Relaxed structures from a DFT study of interstitial H in amorphous In-Ga oxide (In:Ga = 3:1)

They can include metastable forms and reference structures, such as a clean host or a free molecule. Learned potentials proposed many of the starting structures, and made any amorphous part.

A periodic cell (Ga18HIn54O108, charge +1), relaxed in r2SCAN:
181
Lattice="13.2113 0 0 0 13.2113 0 0 0 13.2113" pbc="T T T"
In 5.125 2.648 0.089
In 6.276 7.62 0.19
O 12.378 11.529 0.205
O 1.761 12.096 0.233
O 11.65 1.13 0.407
O 1.031 1.497 0.588
O 3.108 3.626 0.559
O 9.584 3.61 0.643
O 12.18 8.793 0.577
In 8.524 9.984 0.633
In 7.809 0.448 0.726
In 5.45 11.134 0.778
O 7.679 6.077 0.881
O 1.612 6.974 1.108
O 12.247 5.491 1.158
In 0.694 10.514 1.226
In 2.765 0.371 1.267
In 10.876 12.402 1.343
O 5.902 4.066 1.359
In 3.303 8.275 1.362
O 7.342 11.697 1.549
Ga 12.888 1.737 1.846
O 7.586 8.462 1.836
O 5.04 7.047 1.851
O 6.628 1.597 2.006
O 10.204 7.125 1.955
O 4.815 9.65 1.989
O 4.416 12.45 2.126
O 9.294 0.212 2.232
Ga 0.355 6.24 2.223
Ga 2.658 3.448 2.29
In 10.718 4.606 2.287
O 9.821 10.586 2.253
Ga 5.099 5.332 2.433
Ga 8.464 6.729 2.452
In 11.203 8.982 2.585
O 2.219 9.875 2.569
O 3.649 1.848 2.726
O 12.211 0.199 2.818
O 11.662 2.796 2.785
O 1.103 2.65 3.039
In 7.295 3.364 2.979
O 3.405 4.939 3.026
O 8.821 4.864 3.109
O 12.774 10.398 3.05
O 12.822 7.663 3.182
O 1.786 12.813 3.189
Ga 8.537 11.824 3.299
In 5.448 0.605 3.442
In 6.202 8.907 3.361
In 3.346 11.318 3.701
O 0.792 5.323 3.781
O 6.156 4.905 3.899
In 10.589 1.127 3.978
In 1.061 8.956 4.118
O 8.827 2.356 4.248
O 8.16 7.293 4.209
In 0.004 12.095 4.15
In 2.347 1.312 4.329
O 2.847 7.826 4.251
O 7.121 12.722 4.337
O 11.287 5.042 4.409
O 7.868 10.098 4.448
O 9.909 12.325 4.472
In 13.002 3.602 4.581
O 10.705 8.668 4.637
O 4.935 10.389 4.725
O 6.015 2.183 4.807
In 2.592 5.795 4.79
O 5.644 7.651 4.882
O 3.913 0.007 4.976
In 11.897 6.96 5.018
Ga 8.956 8.694 5.107
O 1.488 10.843 5.187
In 9.734 3.937 5.42
O 11.435 2.473 5.54
O 3.108 3.809 5.542
In 6.881 6.127 5.473
In 7.726 1.185 5.729
O 1.108 1.992 5.789
Ga 4.875 3.249 5.785
O 0.384 7.879 5.801
In 4.156 8.635 5.792
O 12.236 12.876 5.756
In 6.69 11.139 5.916
O 8.711 5.52 6.477
In 10.344 12.017 6.456
O 0.542 4.488 6.561
O 5.853 4.56 6.591
O 3.218 6.652 6.72
O 9.425 0.593 6.814
O 8.909 8.378 6.949
O 6.347 13.062 6.94
In 12.735 1.222 7.043
O 8.51 2.882 6.974
O 11.331 6.335 6.966
In 4.289 0.145 7.093
Ga 1.971 3.274 7.101
O 4.192 2.172 7.22
O 5.699 9.767 7.301
In 1.383 11.004 7.254
O 3.02 9.327 7.372
O 8.344 11.227 7.437
In 1.561 7.838 7.458
Ga 12.66 5.339 7.745
O 6.343 6.834 7.674
Ga 9.688 6.829 7.691
O 11.297 10.825 7.793
O 3.23 11.812 7.796
In 4.593 5.653 7.976
In 7.654 4.443 8.097
O 0.48 12.691 8.218
Ga 9.612 1.821 8.264
O 1.047 2.142 8.405
Ga 6.478 8.463 8.404
O 11.435 1.823 8.539
O 2.966 4.236 8.494
O 0.562 9.473 8.498
In 9.573 9.827 8.556
Ga 4.221 10.359 8.577
O 0.551 6.526 8.729
In 7.245 12.615 8.821
O 11.899 4.522 9.143
O 5.895 4.268 9.188
O 8.875 5.933 9.162
O 10.483 7.939 9.213
In 4.413 2.676 9.313
Ga 1.58 0.427 9.523
O 8.833 0.63 9.507
O 8.83 3.218 9.541
O 5.349 11.63 9.467
O 3.393 0.817 9.648
O 7.8 9.013 9.605
In 12.452 11.375 9.595
O 6.065 1.266 9.699
O 5.127 8.878 9.73
H 1.988 9.639 9.695
In 12.521 8.055 9.754
In 12.795 2.79 9.999
O 4.114 6.268 10.023
In 2.043 5.493 10.058
O 2.89 9.799 10.075
In 10.217 4.591 10.314
O 10.365 10.678 10.317
O 1.222 12.098 10.653
In 8.733 7.455 10.791
Ga 3.775 7.982 10.833
O 7.617 11.942 10.818
In 7.661 1.992 10.892
O 1.96 7.405 10.907
In 6.365 10.299 10.858
O 11.74 12.923 10.88
O 0.863 1.43 11.003
O 12.873 9.696 11.008
In 9.664 12.57 11.047
In 4.875 0.097 11.089
O 1.078 4.057 11.055
In 5.677 5.121 11.078
O 4.316 3.476 11.342
O 11.23 3.123 11.412
O 6.817 6.8 11.498
O 12.329 6.929 11.562
In 2.501 10.975 11.818
O 7.17 3.812 11.981
O 9.594 5.759 11.956
O 4.576 11.451 12.109
In 2.18 2.695 12.175
In 11.212 10.056 12.218
O 9.083 1.157 12.336
In 0.047 13.204 12.339
O 6.352 1.033 12.463
O 9.614 8.556 12.452
In 0.727 7.799 12.56
O 4.32 8.037 12.584
O 3.661 1.117 12.677
Ga 10.482 2.307 12.837
O 6.71 9.689 12.792
O 9.707 11.522 12.936
Ga 8.338 4.762 13.041
O 1.933 9.413 13.1
In 10.997 6.931 13.196

A periodic cell (Ga18HIn54O108, charge +1), relaxed in HSE06:
181
Lattice="13.2113 0 0 0 13.2113 0 0 0 13.2113" pbc="T T T"
In 5.076 2.691 0.043
In 6.271 7.629 0.184
O 12.385 11.529 0.218
O 1.774 12.076 0.258
O 11.643 1.125 0.406
O 1.022 1.468 0.597
O 3.056 3.629 0.56
O 9.605 3.624 0.611
O 12.18 8.809 0.571
In 8.524 9.985 0.636
In 7.79 0.472 0.744
In 5.456 11.129 0.786
O 7.673 6.081 0.866
O 1.615 6.979 1.12
O 12.236 5.52 1.169
In 0.697 10.506 1.231
In 2.771 0.357 1.268
In 3.311 8.279 1.335
In 10.873 12.397 1.331
O 5.886 4.028 1.352
O 7.341 11.713 1.528
Ga 12.881 1.714 1.849
O 5.003 7.008 1.787
O 7.567 8.469 1.829
O 10.191 7.175 1.924
O 4.834 9.629 1.976
O 6.677 1.588 2.082
O 4.418 12.443 2.141
O 9.302 0.207 2.224
Ga 0.354 6.247 2.234
Ga 2.652 3.434 2.299
In 10.731 4.591 2.27
O 9.815 10.593 2.26
Ga 5.101 5.316 2.412
Ga 8.468 6.732 2.434
In 11.21 8.988 2.58
O 2.226 9.857 2.574
O 3.625 1.826 2.725
O 12.198 0.189 2.827
O 11.66 2.791 2.767
O 1.093 2.639 3.047
In 7.315 3.381 2.966
O 3.433 4.894 3.058
O 8.844 4.869 3.052
O 12.785 10.391 3.051
O 12.826 7.663 3.191
O 1.775 12.794 3.206
Ga 8.551 11.844 3.302
In 6.216 8.933 3.369
In 5.447 0.608 3.454
In 3.34 11.312 3.7
O 0.812 5.306 3.773
In 10.575 1.146 3.942
O 6.203 4.929 3.854
In 1.065 8.948 4.128
O 8.161 7.289 4.195
In 13.203 12.081 4.159
In 2.325 1.292 4.322
O 8.83 2.378 4.257
O 2.834 7.814 4.293
O 7.126 12.717 4.346
O 11.292 5.036 4.407
O 7.868 10.093 4.459
O 9.909 12.361 4.488
In 13.003 3.601 4.582
O 10.701 8.65 4.618
O 4.929 10.392 4.722
O 6 2.164 4.845
In 2.605 5.78 4.791
O 5.65 7.663 4.867
O 3.904 0.009 4.964
In 11.89 6.96 5.019
Ga 8.958 8.681 5.099
O 1.475 10.83 5.202
In 9.755 3.929 5.435
O 11.441 2.457 5.512
In 6.877 6.129 5.454
O 3.111 3.808 5.584
In 7.729 1.19 5.723
O 1.117 1.984 5.792
Ga 4.866 3.225 5.829
O 0.372 7.87 5.799
In 4.164 8.635 5.785
O 12.268 12.842 5.791
In 6.708 11.135 5.926
O 8.702 5.514 6.461
In 10.346 12.042 6.464
O 0.52 4.469 6.576
O 5.847 4.57 6.569
O 3.212 6.636 6.724
O 9.388 0.583 6.838
O 8.931 8.377 6.939
O 6.35 13.048 6.947
In 12.75 1.211 7.042
O 8.531 2.887 6.971
O 11.324 6.317 6.958
In 4.302 0.128 7.051
Ga 1.957 3.277 7.113
O 4.209 2.14 7.254
O 5.706 9.776 7.301
In 1.396 11 7.266
In 1.568 7.835 7.436
O 3.04 9.32 7.368
O 8.339 11.226 7.45
O 6.324 6.847 7.658
Ga 9.692 6.832 7.688
Ga 12.66 5.349 7.758
O 11.274 10.848 7.804
O 3.239 11.821 7.795
In 4.595 5.649 7.964
In 7.663 4.441 8.079
Ga 9.607 1.814 8.275
O 0.492 12.671 8.253
O 1.039 2.131 8.407
Ga 6.466 8.465 8.403
O 11.436 1.821 8.516
O 2.973 4.226 8.502
O 0.586 9.449 8.474
In 9.567 9.828 8.554
Ga 4.227 10.364 8.576
O 0.561 6.534 8.727
In 7.239 12.616 8.83
O 5.902 4.265 9.158
O 11.896 4.528 9.152
O 8.88 5.931 9.151
O 10.492 7.944 9.203
In 4.413 2.671 9.331
O 8.82 0.632 9.524
O 8.826 3.214 9.533
O 5.35 11.624 9.482
Ga 1.578 0.427 9.556
O 7.797 9.001 9.597
In 12.414 11.402 9.59
O 3.377 0.844 9.721
O 6.059 1.267 9.735
In 12.527 8.074 9.741
O 5.127 8.889 9.729
H 1.995 9.642 9.693
In 12.786 2.793 9.986
O 4.128 6.271 10.008
In 2.062 5.487 10.055
O 2.888 9.803 10.081
In 10.206 4.581 10.306
O 10.325 10.686 10.314
O 1.229 12.116 10.7
In 8.739 7.46 10.784
Ga 3.783 7.98 10.827
O 7.602 11.947 10.82
In 7.66 1.998 10.902
O 1.982 7.377 10.929
In 6.372 10.299 10.855
O 11.716 12.904 10.901
O 0.818 1.434 11.014
O 1.097 4.045 11.033
In 5.715 5.131 11.037
O 12.833 9.739 10.951
In 4.873 0.11 11.115
In 9.641 12.56 11.057
O 4.347 3.515 11.341
O 11.213 3.106 11.389
O 6.826 6.807 11.498
O 12.342 6.981 11.567
In 2.509 10.975 11.829
O 7.212 3.844 11.942
O 9.617 5.777 11.936
O 4.569 11.481 12.136
In 2.125 2.68 12.2
In 11.213 10.062 12.204
O 9.065 1.15 12.349
In 0.04 13.183 12.339
O 9.618 8.566 12.438
O 6.335 1.077 12.494
In 0.748 7.773 12.571
O 4.33 8.083 12.569
O 3.64 1.143 12.689
Ga 10.479 2.295 12.823
O 6.719 9.698 12.785
O 9.72 11.501 12.938
Ga 8.36 4.784 13.024
O 1.913 9.411 13.091
In 11 6.962 13.188

A periodic cell (Ga18HIn54O108, charge -1), relaxed in r2SCAN:
181
Lattice="13.2113 0 0 0 13.2113 0 0 0 13.2113" pbc="T T T"
In 5.126 2.667 0.132
O 12.371 11.554 0.08
In 6.253 7.602 0.203
O 1.785 12.084 0.199
O 11.668 1.152 0.442
O 1.042 1.492 0.626
O 3.1 3.626 0.637
O 12.163 8.785 0.555
In 8.494 9.995 0.638
O 9.591 3.634 0.665
In 7.84 0.432 0.787
In 5.433 11.115 0.77
O 7.676 6.072 0.927
O 1.618 6.921 1.084
O 12.231 5.554 1.17
In 0.655 10.52 1.16
In 2.758 0.342 1.28
O 5.885 4.058 1.439
In 3.264 8.252 1.379
In 10.976 12.255 1.487
O 7.302 11.688 1.567
O 7.541 8.461 1.847
Ga 12.885 1.756 1.872
O 5.014 7.051 1.854
O 10.191 7.154 1.974
O 6.666 1.591 2.069
O 4.705 9.708 2.072
O 4.433 12.464 2.118
Ga 0.355 6.28 2.233
O 9.349 0.139 2.251
In 10.732 4.632 2.305
O 9.733 10.508 2.285
Ga 2.672 3.431 2.381
Ga 5.091 5.357 2.495
Ga 8.458 6.731 2.493
O 2.049 9.803 2.549
In 11.218 8.987 2.601
O 12.447 10.721 2.717
O 3.631 1.794 2.758
O 11.689 2.847 2.815
O 12.238 0.266 2.865
In 7.295 3.378 3.036
O 1.119 2.591 3.101
O 3.442 4.897 3.141
O 8.848 4.87 3.154
O 12.907 7.762 3.214
Ga 8.569 11.803 3.343
O 1.789 12.646 3.287
In 6.263 8.966 3.405
In 5.46 0.6 3.492
In 3.493 11.146 3.548
O 0.822 5.269 3.699
O 6.232 5.002 3.911
In 10.648 1.116 4.087
O 8.206 7.332 4.24
O 2.995 7.798 4.162
In 13.112 12.039 4.177
O 8.867 2.361 4.28
In 1.212 8.895 4.265
In 2.325 1.175 4.352
O 11.317 5.097 4.417
O 7.185 12.771 4.373
O 8.006 10.141 4.501
O 9.968 12.284 4.487
In 13.021 3.611 4.583
O 5.249 10.453 4.638
O 10.802 8.663 4.675
O 6.026 2.249 4.814
In 2.531 5.854 4.862
O 3.979 0.026 5.015
O 5.694 7.736 4.954
In 11.988 6.967 5.054
Ga 9.044 8.716 5.127
H 2.837 10.317 5.055
In 9.749 3.982 5.422
O 0.539 10.515 5.436
In 6.897 6.188 5.525
O 11.443 2.57 5.591
O 3.119 3.879 5.632
O 0.723 7.355 5.724
O 12.128 13.085 5.682
In 7.72 1.233 5.759
O 1.175 1.952 5.841
Ga 4.864 3.261 5.838
In 4.183 8.802 5.767
In 6.773 11.167 5.958
O 8.752 5.555 6.497
In 10.356 12.062 6.486
O 0.534 4.424 6.579
O 5.882 4.569 6.617
O 3.321 6.693 6.743
O 9.419 0.629 6.832
O 8.515 2.918 7.009
O 11.394 6.396 7.012
O 8.97 8.409 6.963
O 6.354 13.102 6.976
In 4.276 0.104 7.131
In 12.744 1.271 7.073
Ga 2.001 3.26 7.123
O 4.204 2.153 7.253
O 5.68 9.798 7.31
In 1.286 10.902 7.33
O 2.996 9.334 7.407
In 1.641 7.764 7.542
O 8.357 11.265 7.487
O 6.426 6.83 7.716
Ga 9.73 6.859 7.719
Ga 12.692 5.325 7.762
O 3.13 11.813 7.819
O 11.285 10.907 7.851
In 4.628 5.68 8.004
In 7.661 4.483 8.122
O 0.44 12.699 8.211
Ga 9.601 1.843 8.3
O 0.357 9.256 8.282
O 1.048 2.15 8.449
Ga 6.487 8.498 8.394
O 2.988 4.227 8.534
O 11.425 1.837 8.57
In 9.588 9.855 8.587
Ga 4.12 10.355 8.689
O 0.602 6.435 8.777
In 7.225 12.636 8.863
O 11.884 4.507 9.141
O 5.903 4.281 9.225
O 8.907 5.943 9.178
O 10.482 7.966 9.25
In 4.408 2.684 9.344
Ga 1.571 0.437 9.521
O 8.81 0.653 9.542
O 5.327 11.665 9.456
O 8.821 3.24 9.588
O 7.829 9.043 9.601
In 12.39 11.482 9.643
O 3.387 0.821 9.678
In 12.559 8.068 9.732
O 5.22 8.84 9.749
O 6.051 1.293 9.759
In 12.79 2.798 10.04
O 4.114 6.319 10.032
In 2.083 5.471 10.111
O 3.015 9.773 10.15
In 10.228 4.608 10.342
O 10.315 10.746 10.353
O 1.159 12.136 10.645
In 8.731 7.477 10.784
Ga 3.719 8.092 10.834
In 7.646 2.022 10.942
O 1.94 7.368 10.946
O 12.826 9.76 10.941
In 6.321 10.311 10.865
O 7.574 11.964 10.873
O 11.684 13.052 10.879
O 0.881 1.454 11.03
In 4.869 0.108 11.138
O 1.066 4.07 11.118
In 5.644 5.162 11.098
In 9.63 12.608 11.122
O 4.291 3.514 11.38
O 11.234 3.149 11.456
O 6.849 6.785 11.537
O 12.29 6.958 11.548
In 2.444 10.925 11.731
O 7.132 3.834 12.031
O 9.582 5.772 11.976
O 4.569 11.467 12.123
In 2.176 2.713 12.236
In 11.189 10.056 12.2
In 0.022 0.038 12.344
O 9.073 1.19 12.378
O 6.359 1.052 12.523
O 9.585 8.57 12.458
In 0.713 7.759 12.566
O 4.304 8.017 12.601
O 3.666 1.144 12.712
O 6.68 9.677 12.806
Ga 10.493 2.311 12.88
O 9.71 11.528 12.997
Ga 8.333 4.777 13.062
O 1.898 9.393 13.076
In 10.971 6.959 13.2

A periodic cell (Ga18HIn54O108, charge -1), relaxed in HSE06:
181
Lattice="13.2113 0 0 0 13.2113 0 0 0 13.2113" pbc="T T T"
In 5.084 2.71 0.089
O 12.376 11.554 0.097
In 6.25 7.612 0.196
O 1.8 12.064 0.228
O 11.667 1.152 0.437
O 12.157 8.799 0.55
O 1.037 1.468 0.637
O 3.055 3.631 0.637
O 9.611 3.646 0.633
In 8.496 9.997 0.641
In 7.823 0.456 0.807
In 5.442 11.11 0.776
O 7.668 6.078 0.911
O 1.612 6.931 1.088
O 12.215 5.577 1.187
In 0.656 10.513 1.167
In 2.766 0.333 1.279
In 3.268 8.26 1.332
O 5.865 4.022 1.44
O 7.304 11.703 1.54
In 10.97 12.248 1.479
O 4.972 7.014 1.79
O 7.518 8.47 1.842
Ga 12.879 1.735 1.873
O 10.173 7.197 1.944
O 6.711 1.583 2.14
O 4.714 9.698 2.067
O 4.434 12.456 2.131
O 9.354 0.132 2.244
Ga 0.354 6.286 2.241
In 10.735 4.612 2.291
O 9.733 10.519 2.289
Ga 2.667 3.419 2.386
Ga 5.085 5.345 2.476
Ga 8.459 6.73 2.477
O 2.053 9.768 2.54
In 11.222 8.989 2.594
O 12.46 10.708 2.728
O 3.611 1.778 2.752
O 11.691 2.841 2.801
O 12.224 0.254 2.871
In 7.299 3.39 3.04
O 1.111 2.588 3.113
O 8.857 4.871 3.102
O 3.455 4.867 3.162
O 12.905 7.76 3.219
O 1.783 12.635 3.304
In 6.28 8.987 3.417
Ga 8.583 11.818 3.353
In 5.459 0.604 3.504
In 3.494 11.119 3.524
O 0.832 5.268 3.704
O 6.257 5.025 3.874
In 10.64 1.13 4.057
O 8.197 7.333 4.224
O 2.984 7.798 4.231
In 13.112 12.028 4.184
In 2.312 1.163 4.346
O 8.875 2.378 4.29
In 1.208 8.883 4.267
O 11.314 5.083 4.413
O 7.19 12.769 4.382
O 8.02 10.144 4.509
O 9.965 12.323 4.506
In 13.02 3.614 4.58
O 5.266 10.458 4.638
O 10.796 8.637 4.654
O 6.028 2.245 4.84
In 2.545 5.839 4.867
O 5.694 7.745 4.941
O 3.983 0.061 5.011
H 2.858 10.345 5.045
In 11.976 6.956 5.05
Ga 9.046 8.704 5.119
In 9.768 3.969 5.441
O 0.583 10.517 5.434
In 6.887 6.192 5.509
O 11.453 2.549 5.561
O 3.125 3.869 5.663
O 0.689 7.36 5.727
O 12.155 13.053 5.711
In 7.727 1.232 5.753
In 4.197 8.82 5.766
O 1.192 1.934 5.853
Ga 4.863 3.24 5.874
In 6.788 11.165 5.964
O 8.739 5.546 6.479
In 10.358 12.085 6.496
O 0.512 4.401 6.594
O 5.878 4.579 6.6
O 3.293 6.659 6.763
O 9.387 0.618 6.858
O 8.537 2.92 7.009
O 11.38 6.366 7
O 8.989 8.405 6.952
O 6.359 13.09 6.983
In 4.29 0.093 7.098
In 12.761 1.257 7.074
Ga 1.989 3.259 7.133
O 4.234 2.129 7.286
O 5.684 9.801 7.308
In 1.299 10.899 7.336
O 3.008 9.327 7.401
In 1.637 7.764 7.517
O 8.35 11.261 7.499
O 6.405 6.841 7.699
Ga 9.73 6.857 7.714
Ga 12.692 5.333 7.773
O 3.145 11.817 7.809
O 11.263 10.921 7.857
In 4.627 5.674 7.996
In 7.667 4.478 8.103
O 0.452 12.677 8.244
Ga 9.599 1.836 8.313
O 0.376 9.252 8.274
Ga 6.478 8.498 8.394
O 11.428 1.838 8.549
O 1.041 2.136 8.456
O 2.993 4.211 8.545
In 9.582 9.853 8.585
Ga 4.124 10.362 8.692
O 0.607 6.447 8.776
In 7.221 12.634 8.87
O 5.909 4.279 9.199
O 11.884 4.515 9.153
O 8.908 5.939 9.166
O 10.487 7.966 9.236
In 4.408 2.679 9.362
O 5.332 11.66 9.468
Ga 1.567 0.44 9.554
O 8.796 0.654 9.559
O 8.816 3.235 9.582
O 7.829 9.026 9.591
In 12.365 11.497 9.638
O 3.372 0.844 9.743
In 12.555 8.088 9.72
O 6.045 1.294 9.796
O 5.224 8.852 9.751
In 12.784 2.805 10.029
O 4.126 6.319 10.021
In 2.097 5.471 10.103
O 3.027 9.786 10.162
In 10.216 4.598 10.331
O 10.288 10.746 10.349
O 1.162 12.152 10.69
In 8.735 7.48 10.777
Ga 3.724 8.096 10.827
O 12.793 9.788 10.901
In 6.323 10.314 10.865
O 7.567 11.962 10.87
O 11.662 13.026 10.895
O 0.837 1.46 11.044
In 7.645 2.025 10.954
O 1.965 7.346 10.965
O 1.09 4.06 11.095
In 5.679 5.17 11.061
In 9.61 12.593 11.13
In 4.866 0.124 11.163
O 11.218 3.133 11.431
O 4.324 3.546 11.382
O 6.854 6.792 11.536
O 12.3 7.002 11.55
In 2.453 10.933 11.743
O 7.168 3.861 11.999
O 9.602 5.786 11.956
O 4.569 11.496 12.147
In 11.189 10.06 12.189
In 0.009 0.022 12.344
In 2.13 2.701 12.256
O 9.059 1.179 12.39
O 9.588 8.576 12.444
O 6.345 1.094 12.554
In 0.726 7.744 12.566
O 4.316 8.07 12.588
O 3.648 1.169 12.72
O 6.689 9.686 12.8
Ga 10.491 2.301 12.863
Ga 8.352 4.797 13.046
O 9.725 11.504 12.995
O 1.875 9.395 13.061
In 10.974 6.983 13.194

A periodic cell (Ga18HIn54O108, charge +1), relaxed in r2SCAN:
181
Lattice="13.2113 0 0 0 13.2113 0 0 0 13.2113" pbc="T T T"
In 10.956 6.923 0.019
In 5.125 2.665 0.076
In 6.256 7.629 0.189
O 12.379 11.524 0.201
O 1.784 12.078 0.182
O 11.646 1.136 0.414
O 1.03 1.485 0.593
O 3.106 3.633 0.557
O 12.159 8.78 0.581
In 8.515 9.985 0.643
In 7.801 0.452 0.74
O 9.567 3.615 0.653
In 5.445 11.141 0.768
O 7.662 6.081 0.898
In 2.77 0.355 1.247
O 12.242 5.495 1.199
O 1.614 6.957 1.157
In 0.712 10.53 1.219
In 3.299 8.285 1.318
In 10.876 12.403 1.34
O 5.903 4.059 1.371
O 7.337 11.697 1.553
Ga 12.886 1.745 1.847
O 5.02 7.046 1.839
O 7.576 8.465 1.846
O 6.633 1.594 2.029
O 10.187 7.129 1.982
O 4.808 9.651 1.972
O 4.419 12.453 2.128
O 9.295 0.21 2.238
Ga 2.664 3.441 2.285
In 10.704 4.603 2.305
Ga 0.349 6.235 2.269
O 9.818 10.589 2.258
Ga 5.103 5.337 2.43
Ga 8.444 6.73 2.469
In 11.201 8.988 2.591
O 2.22 9.863 2.571
O 3.647 1.844 2.727
O 12.206 0.205 2.816
O 11.659 2.797 2.794
O 1.099 2.667 3.038
In 7.287 3.361 3
O 3.406 4.937 3.019
O 12.776 10.407 3.041
O 8.81 4.865 3.129
O 12.816 7.669 3.211
O 1.785 12.817 3.166
Ga 8.541 11.824 3.307
In 6.188 8.918 3.36
In 5.446 0.603 3.453
In 3.349 11.316 3.686
O 0.796 5.349 3.841
O 6.143 4.905 3.909
In 10.587 1.129 3.982
In 1.043 8.977 4.13
In 13.21 12.11 4.136
O 8.143 7.296 4.227
In 2.344 1.311 4.324
O 8.831 2.357 4.261
O 7.127 12.722 4.346
O 11.288 5.052 4.42
O 2.794 7.843 4.352
O 7.864 10.099 4.453
O 9.915 12.324 4.482
In 13.005 3.612 4.591
O 10.692 8.678 4.638
O 4.945 10.397 4.706
O 6.02 2.178 4.822
In 2.644 5.785 4.786
O 5.595 7.622 4.841
O 3.906 0.003 4.987
In 11.886 6.98 5.041
Ga 8.947 8.697 5.113
O 1.499 10.883 5.163
In 9.734 3.943 5.43
O 11.439 2.48 5.547
O 3.116 3.802 5.549
In 6.862 6.133 5.484
In 7.74 1.178 5.739
O 1.109 1.999 5.787
Ga 4.88 3.24 5.803
In 4.19 8.668 5.817
O 12.246 12.876 5.76
O 0.273 8.052 5.877
In 6.696 11.14 5.925
O 8.7 5.515 6.485
In 10.36 12.008 6.465
O 0.542 4.491 6.586
O 5.856 4.552 6.608
O 3.24 6.631 6.729
O 9.45 0.591 6.822
O 6.366 13.063 6.949
In 12.726 1.24 7.04
O 8.51 2.875 6.987
O 11.315 6.309 6.969
O 8.917 8.375 6.956
In 4.31 0.138 7.104
Ga 1.974 3.273 7.111
O 4.192 2.164 7.235
In 1.427 11.083 7.206
O 2.981 9.345 7.347
O 5.689 9.764 7.282
In 1.591 7.801 7.395
O 8.366 11.223 7.442
O 6.349 6.848 7.647
Ga 9.675 6.816 7.695
Ga 12.652 5.335 7.759
O 11.335 10.801 7.793
O 3.246 11.822 7.834
In 4.606 5.662 7.999
In 7.646 4.436 8.106
O 0.474 12.703 8.203
Ga 9.608 1.82 8.276
O 1.039 2.146 8.41
Ga 6.497 8.478 8.386
O 11.433 1.858 8.542
O 2.966 4.235 8.503
O 0.655 9.544 8.571
In 9.593 9.818 8.561
O 0.546 6.565 8.708
Ga 4.163 10.333 8.676
In 7.247 12.602 8.835
O 5.887 4.286 9.207
O 11.914 4.567 9.195
O 8.866 5.929 9.17
O 10.491 7.92 9.22
In 4.406 2.678 9.325
H 1.377 9.607 9.268
Ga 1.571 0.432 9.524
O 8.823 0.632 9.515
O 5.355 11.634 9.468
O 8.82 3.219 9.557
O 7.828 9.012 9.596
In 12.418 11.409 9.61
O 3.38 0.822 9.668
O 6.054 1.273 9.71
O 5.184 8.859 9.716
In 12.492 7.94 9.84
In 12.79 2.798 10.014
O 4.082 6.319 10.014
In 2.053 5.489 10.073
O 2.922 9.746 10.084
In 10.204 4.591 10.334
O 10.356 10.701 10.316
O 1.173 12.089 10.632
In 8.714 7.451 10.798
Ga 3.693 8.07 10.806
O 7.61 11.938 10.835
In 7.646 1.999 10.904
O 1.892 7.368 10.947
In 6.355 10.29 10.859
O 11.719 12.954 10.892
O 0.859 1.429 11.008
O 12.825 9.658 10.967
In 4.87 0.086 11.094
O 1.071 4.055 11.06
In 5.636 5.158 11.087
In 9.647 12.579 11.065
O 4.289 3.504 11.341
O 11.222 3.124 11.425
O 6.814 6.797 11.515
O 12.306 6.857 11.629
In 2.48 10.912 11.742
O 7.129 3.817 11.994
O 9.565 5.755 11.971
O 4.57 11.452 12.111
In 2.176 2.695 12.178
In 11.201 10.048 12.219
O 9.072 1.162 12.348
In 0.051 13.2 12.339
O 6.347 1.036 12.473
O 9.603 8.554 12.455
In 0.706 7.743 12.621
O 4.299 8.033 12.559
O 3.664 1.133 12.676
O 6.709 9.685 12.794
Ga 10.472 2.31 12.85
O 9.708 11.515 12.943
Ga 8.305 4.759 13.055
O 1.897 9.392 13.097
